Relaxed surfaces of YMn2Si2 (I4/mmm)

Miller indices refer to the conventional cell with roughly a = 3.9 Å, c = 10.5 Å. A slab's termination, or an adsorbate's site, needn't be the most stable one. Unless it was free, the lattice is the bulk crystal's, which may come from another functional.

A (001) slab with H added as an adsorbate (1 H, 8 Mn, 8 Si and 4 Y atoms, net moment 0.5 μB), relaxed in RPBE with the first 12 atoms held:
21
Lattice="3.9192 3.9192 0 -3.9192 3.9192 0 0 0 24.5122" pbc="T T F"
Y -1.96 1.96 6.662
Y 1.96 1.96 6.662
Si 0 0 7.586
Si 0 3.919 7.586
Mn 0 1.96 9.015
Mn -1.96 3.919 9.015
Mn 1.96 3.919 9.015
Mn 0 5.879 9.015
Si -1.96 1.96 10.382
Si 1.96 1.96 10.382
Y 0 0 11.63
Y 0 3.919 11.63
Si -1.96 1.96 12.891
Si 1.96 1.96 12.891
Mn 0 1.905 14.244
Mn -2.015 3.919 14.244
Mn 2.015 3.919 14.244
Mn 0 5.934 14.244
Si 0 3.919 15.424
Si 0 0 15.709
H 0 0 17.216

A (001) slab with H added as an adsorbate (1 H, 8 Mn, 8 Si and 4 Y atoms, net moment 0.3 μB), relaxed in RPBE with the first 12 atoms held:
21
Lattice="3.9192 3.9192 0 -3.9192 3.9192 0 0 0 24.5122" pbc="T T F"
Si 0 0 6.539
Si 0 3.919 6.539
Mn 0 1.96 7.791
Mn -1.96 3.919 7.791
Mn 1.96 3.919 7.791
Mn 0 5.879 7.791
Si -1.96 1.96 9.133
Si 1.96 1.96 9.133
Y 0 0 10.382
Y 0 3.919 10.382
Si -1.96 1.96 11.63
Si 1.96 1.96 11.63
Mn 0 1.96 13.039
Mn -1.959 3.919 13.008
Mn 1.959 3.919 13.008
Mn 0 5.878 12.964
Si 0 4.006 14.419
Si 0 7.751 14.418
Y -1.793 1.959 15.466
Y 1.793 1.959 15.466
H 0 1.962 16.778

A (001) slab with H added as an adsorbate (1 H, 8 Mn, 8 Si and 4 Y atoms, net moment 0.2 μB), relaxed in RPBE with the first 12 atoms held:
21
Lattice="3.9192 3.9192 0 -3.9192 3.9192 0 0 0 24.5122" pbc="T T F"
Y -1.96 1.96 6.662
Y 1.96 1.96 6.662
Si 0 0 7.586
Si 0 3.919 7.586
Mn 0 1.96 9.015
Mn -1.96 3.919 9.015
Mn 1.96 3.919 9.015
Mn 0 5.879 9.015
Si -1.96 1.96 10.382
Si 1.96 1.96 10.382
Y 0 0 11.63
Y 0 3.919 11.63
Si -1.962 1.962 12.871
Si -1.949 5.868 12.901
Mn 0.003 1.973 14.249
Mn 1.946 3.917 14.249
Mn -1.982 3.911 14.254
Mn 0.008 5.901 14.254
H -2.725 2.725 15.326
Si -0.031 3.95 15.498
Si -0.067 0.067 15.555

A (001) slab with N added as an adsorbate (8 Mn, 1 N, 8 Si and 4 Y atoms, net moment 0.1 μB), relaxed in RPBE with the first 12 atoms held:
21
Lattice="3.9192 3.9192 0 -3.9192 3.9192 0 0 0 24.5122" pbc="T T F"
Si 0 0 6.539
Si 0 3.919 6.539
Mn 0 1.96 7.791
Mn -1.96 3.919 7.791
Mn 1.96 3.919 7.791
Mn 0 5.879 7.791
Si -1.96 1.96 9.133
Si 1.96 1.96 9.133
Y 0 0 10.382
Y 0 3.919 10.382
Si -1.96 1.96 11.63
Si 1.96 1.96 11.63
Mn -0.004 1.98 13.005
Mn -1.934 3.919 13.015
Mn 1.931 3.919 12.971
Mn -0.004 5.858 13.005
Si -3.881 3.919 14.349
Si -0.02 3.919 14.491
Y 2.089 2.114 15.519
Y 2.089 5.724 15.519
N 3.416 3.919 16.065

A (001) slab with N added as an adsorbate (8 Mn, 1 N, 8 Si and 4 Y atoms), relaxed in RPBE with the first 12 atoms held:
21
Lattice="3.9192 3.9192 0 -3.9192 3.9192 0 0 0 24.5122" pbc="T T F"
Si 0 0 6.539
Si 0 3.919 6.539
Mn 0 1.96 7.791
Mn -1.96 3.919 7.791
Mn 1.96 3.919 7.791
Mn 0 5.879 7.791
Si -1.96 1.96 9.133
Si 1.96 1.96 9.133
Y 0 0 10.382
Y 0 3.919 10.382
Si -1.96 1.96 11.63
Si 1.96 1.96 11.63
Mn -0.001 1.986 13.009
Mn -1.933 3.918 13.009
Mn 1.934 3.918 12.989
Mn -0.001 5.853 12.989
Si 0.024 0.024 14.35
Si -0.009 3.91 14.495
Y 2.108 2.108 15.544
Y 1.939 5.858 15.495
N 3.689 3.689 16.088

A (001) slab (8 Mn, 8 Si and 4 Y atoms, net moment 0.1 μB), relaxed in RPBE with the first 12 atoms held:
20
Lattice="3.9192 3.9192 0 -3.9192 3.9192 0 0 0 24.5122" pbc="T T F"
Si 0 0 6.539
Si 0 3.919 6.539
Mn 0 1.96 7.791
Mn -1.96 3.919 7.791
Mn 1.96 3.919 7.791
Mn 0 5.879 7.791
Si -1.96 1.96 9.133
Si 1.96 1.96 9.133
Y 0 0 10.382
Y 0 3.919 10.382
Si -1.96 1.96 11.63
Si 1.96 1.96 11.63
Mn -0.001 1.96 13.01
Mn -1.958 3.919 13.01
Mn 1.962 3.919 13.009
Mn -0.001 5.879 13.01
Si -3.916 3.919 14.443
Si 0.002 3.919 14.441
Y 1.962 1.963 15.367
Y 1.962 5.875 15.367
